Relaxed structures: P42/mnm MgF2(100) on R-3m CuRhO2(01-12)

4 cells of MgF2(100) on 3 of CuRhO2(01-12), with [001] along [01-1-1]; the film is strained by +0.5% and −1.5% in the plane and +0.5% along its normal. The learned potential PET-MAD placed the film on the substrate, for up to three pairs of terminations. DFT then relaxed up to 6 Å on each side of the interface, with the rest of the substrate held and the rest of the film rigid, and the same atoms of each slab alone.

The interface (27 Cu, 64 F, 32 Mg, 54 O and 27 Rh atoms), relaxed in r2SCAN+rVV10:
204
Lattice="0 5.9614 0 -9.2158 0 0 0 0 56" pbc="T T F"
O -6.148 1.341 7.609
O -3.076 1.341 7.609
O -0.004 1.341 7.609
Rh -7.684 2.519 8.082
Rh -4.612 2.519 8.082
Rh -1.54 2.519 8.082
Cu -6.148 5.627 8.269
Cu -3.076 5.627 8.269
Cu -0.004 5.627 8.269
O -6.148 3.828 8.602
O -3.076 3.828 8.602
O -0.004 3.828 8.602
O -7.679 2.162 10.044
O -4.607 2.162 10.044
O -1.535 2.162 10.044
Cu -7.677 0.379 10.506
Cu -4.605 0.379 10.506
Cu -1.533 0.379 10.506
Rh -6.145 3.388 10.598
Rh -3.073 3.388 10.598
Rh -0.001 3.388 10.598
O -7.681 4.618 11.143
O -4.609 4.618 11.143
O -1.537 4.618 11.143
O -6.144 2.958 12.606
O -3.072 2.958 12.606
O 0 2.958 12.606
Cu -6.144 1.212 13.15
Cu -3.072 1.212 13.15
Cu 0 1.212 13.15
Rh -7.68 4.193 13.15
Rh -4.608 4.193 13.15
Rh -1.536 4.193 13.15
O -6.144 5.429 13.694
O -3.072 5.429 13.694
O 0 5.429 13.694
O -7.68 3.749 15.146
O -4.608 3.749 15.146
O -1.536 3.749 15.146
Cu -7.68 2.004 15.689
Cu -4.608 2.004 15.689
Cu -1.536 2.004 15.689
Rh -6.144 4.985 15.689
Rh -3.072 4.985 15.689
Rh 0 4.985 15.689
O -7.68 0.259 16.233
O -4.608 0.259 16.233
O -1.536 0.259 16.233
O -6.144 4.541 17.686
O -3.072 4.541 17.686
O 0 4.541 17.686
Cu -6.144 2.796 18.229
Cu -3.072 2.796 18.229
Cu 0 2.796 18.229
Rh -7.68 5.776 18.229
Rh -4.608 5.776 18.229
Rh -1.536 5.776 18.229
O -6.144 1.05 18.773
O -3.072 1.05 18.773
O 0 1.05 18.773
O -7.68 5.332 20.225
O -4.608 5.332 20.225
O -1.536 5.332 20.225
Rh -6.144 0.606 20.769
Rh -3.072 0.606 20.769
Rh 0 0.606 20.769
Cu -7.68 3.587 20.769
Cu -4.608 3.587 20.769
Cu -1.536 3.587 20.769
O -7.68 1.841 21.313
O -4.608 1.841 21.313
O -1.536 1.841 21.313
O -6.144 0.163 22.765
O -3.072 0.163 22.765
O 0 0.163 22.765
Rh -7.68 1.398 23.309
Rh -4.608 1.398 23.309
Rh -1.536 1.398 23.309
Cu -6.144 4.378 23.309
Cu -3.072 4.378 23.309
Cu 0 4.378 23.309
O -6.144 2.633 23.853
O -3.072 2.633 23.853
O 0 2.633 23.853
O -7.677 0.953 25.315
O -4.617 0.975 25.31
O -1.537 0.973 25.306
Rh -3.071 2.21 25.832
Rh -9.207 2.189 25.869
Rh -6.162 2.198 25.865
Cu -1.515 5.205 25.914
Cu -7.698 5.197 25.966
Cu -4.624 5.218 25.975
O -4.636 3.421 26.401
O -1.504 3.43 26.39
O -7.703 3.425 26.471
O -6.174 1.738 27.846
O -3.058 1.735 27.782
O -9.193 1.743 27.874
Cu -3.09 5.9 28.101
Cu -6.134 5.897 28.167
Rh -4.574 2.987 28.349
Rh -1.57 3.018 28.34
Cu -9.185 5.9 28.252
Rh -7.665 3.022 28.445
O -3.109 4.209 28.71
O -6.05 4.221 28.905
O -0.051 4.224 29.015
F -1.869 0.01 30.255
F -1.928 2.675 30.342
F -7.304 2.675 30.509
F -7.218 5.927 30.527
Mg -6.217 4.337 30.973
Mg -1.121 4.353 30.958
Mg -6.151 1.317 31.29
Mg -1.221 1.31 31.434
F -4.996 2.841 31.741
F -4.983 5.79 31.827
F -0.274 2.87 32.112
F -0.264 5.752 32.134
F -2.673 4.322 32.488
F -2.712 1.34 32.624
F -7.219 4.302 32.711
F -7.228 1.349 32.852
Mg -3.669 2.86 33.38
Mg -3.671 5.784 33.391
Mg -8.231 2.849 33.585
Mg -8.207 5.785 33.579
F -4.651 1.348 34.279
F -4.631 4.314 34.301
F 0.001 1.332 34.406
F -9.166 4.323 34.463
F -2.304 2.838 34.891
F -2.309 5.804 34.897
F -6.906 2.837 35.001
F -6.894 5.804 34.995
Mg -5.957 1.34 35.823
Mg -1.35 1.34 35.823
Mg -5.957 4.321 35.823
Mg -1.35 4.321 35.823
F -5.035 2.827 36.726
F -0.427 2.827 36.726
F -5.035 5.808 36.726
F -0.427 5.808 36.726
F -7.341 1.34 37.223
F -2.733 1.34 37.223
F -7.341 4.321 37.223
F -2.733 4.321 37.223
Mg -8.261 2.833 38.127
Mg -3.654 2.833 38.127
Mg -8.261 5.813 38.127
Mg -3.654 5.813 38.127
F -9.184 1.344 39.032
F -4.576 1.344 39.032
F -9.184 4.324 39.032
F -4.576 4.324 39.032
F -6.878 2.832 39.527
F -2.27 2.832 39.527
F -6.878 5.813 39.527
F -2.27 5.813 39.527
Mg -5.957 1.34 40.433
Mg -1.35 1.34 40.433
Mg -5.957 4.321 40.433
Mg -1.35 4.321 40.433
F -5.035 2.827 41.337
F -0.427 2.827 41.337
F -5.035 5.808 41.337
F -0.427 5.808 41.337
F -7.341 1.34 41.834
F -2.733 1.34 41.834
F -7.341 4.321 41.834
F -2.733 4.321 41.834
Mg -8.261 2.833 42.738
Mg -3.654 2.833 42.738
Mg -8.261 5.813 42.738
Mg -3.654 5.813 42.738
F -9.192 1.341 43.64
F -4.585 1.341 43.64
F -9.192 4.322 43.64
F -4.585 4.322 43.64
F -6.896 2.831 44.167
F -2.288 2.831 44.167
F -6.896 5.812 44.167
F -2.288 5.812 44.167
Mg -5.955 1.341 45.057
Mg -1.347 1.341 45.057
Mg -5.955 4.322 45.057
Mg -1.347 4.322 45.057
F -4.994 2.831 45.936
F -0.386 2.831 45.936
F -4.994 5.811 45.936
F -0.386 5.811 45.936
F -7.236 1.342 46.553
F -2.628 1.342 46.553
F -7.236 4.322 46.553
F -2.628 4.322 46.553
Mg -8.314 2.831 47.397
Mg -3.706 2.831 47.397
Mg -8.314 5.812 47.397
Mg -3.706 5.812 47.397
F -8.925 1.34 48.389
F -4.317 1.34 48.389
F -8.925 4.321 48.389
F -4.317 4.321 48.389

The strained slab of P42/mnm MgF2(100) alone (64 F and 32 Mg atoms), relaxed in r2SCAN+rVV10:
96
Lattice="0 5.9614 0 -9.2158 0 0 0 0 32" pbc="T T F"
F -6.66 2.84 6.911
F -2.051 2.84 6.91
F -6.659 5.821 6.91
F -2.052 5.821 6.91
Mg -6.033 1.35 7.881
Mg -1.425 1.349 7.881
Mg -6.033 4.331 7.881
Mg -1.425 4.33 7.881
F -4.952 2.84 8.722
F -0.344 2.84 8.722
F -4.952 5.821 8.722
F -0.343 5.821 8.722
F -7.314 1.35 9.348
F -2.706 1.35 9.348
F -7.314 4.331 9.348
F -2.706 4.33 9.348
Mg -8.28 2.84 10.216
Mg -3.672 2.84 10.216
Mg -8.28 5.821 10.216
Mg -3.672 5.821 10.216
F -4.616 1.35 11.108
F -0.009 1.35 11.108
F -4.616 4.33 11.108
F -0.009 4.33 11.108
F -6.917 2.841 11.647
F -2.309 2.841 11.647
F -6.917 5.822 11.647
F -2.309 5.822 11.647
Mg -5.981 1.351 12.543
Mg -1.373 1.351 12.543
Mg -5.981 4.331 12.543
Mg -1.373 4.331 12.543
F -5.059 2.838 13.446
F -0.451 2.838 13.446
F -5.059 5.819 13.446
F -0.451 5.819 13.446
F -7.364 1.351 13.943
F -2.756 1.351 13.943
F -7.364 4.331 13.943
F -2.756 4.331 13.943
Mg -8.285 2.843 14.847
Mg -3.677 2.843 14.847
Mg -8.285 5.824 14.847
Mg -3.677 5.824 14.847
F -9.207 1.354 15.752
F -4.6 1.354 15.752
F -9.207 4.335 15.752
F -4.6 4.335 15.752
F -6.902 2.843 16.247
F -2.294 2.843 16.247
F -6.902 5.824 16.247
F -2.294 5.824 16.247
Mg -5.981 1.351 17.154
Mg -1.373 1.351 17.154
Mg -5.981 4.331 17.154
Mg -1.373 4.331 17.154
F -5.059 2.838 18.057
F -0.451 2.838 18.057
F -5.059 5.819 18.057
F -0.451 5.819 18.057
F -7.364 1.351 18.554
F -2.756 1.351 18.554
F -7.364 4.331 18.554
F -2.756 4.331 18.554
Mg -8.285 2.843 19.458
Mg -3.677 2.843 19.458
Mg -8.285 5.824 19.458
Mg -3.677 5.824 19.458
F -4.608 1.351 20.36
F -0.001 1.351 20.36
F -4.608 4.332 20.36
F -0.001 4.332 20.36
F -6.92 2.842 20.887
F -2.312 2.842 20.887
F -6.92 5.822 20.887
F -2.312 5.822 20.887
Mg -5.979 1.351 21.777
Mg -1.371 1.351 21.777
Mg -5.979 4.332 21.777
Mg -1.371 4.332 21.777
F -5.018 2.841 22.656
F -0.41 2.841 22.656
F -5.018 5.822 22.656
F -0.41 5.822 22.656
F -7.259 1.352 23.274
F -2.651 1.352 23.274
F -7.259 4.333 23.274
F -2.651 4.333 23.274
Mg -8.338 2.842 24.118
Mg -3.73 2.842 24.118
Mg -8.338 5.822 24.118
Mg -3.73 5.822 24.118
F -8.949 1.351 25.11
F -4.341 1.351 25.11
F -8.949 4.331 25.11
F -4.341 4.331 25.11
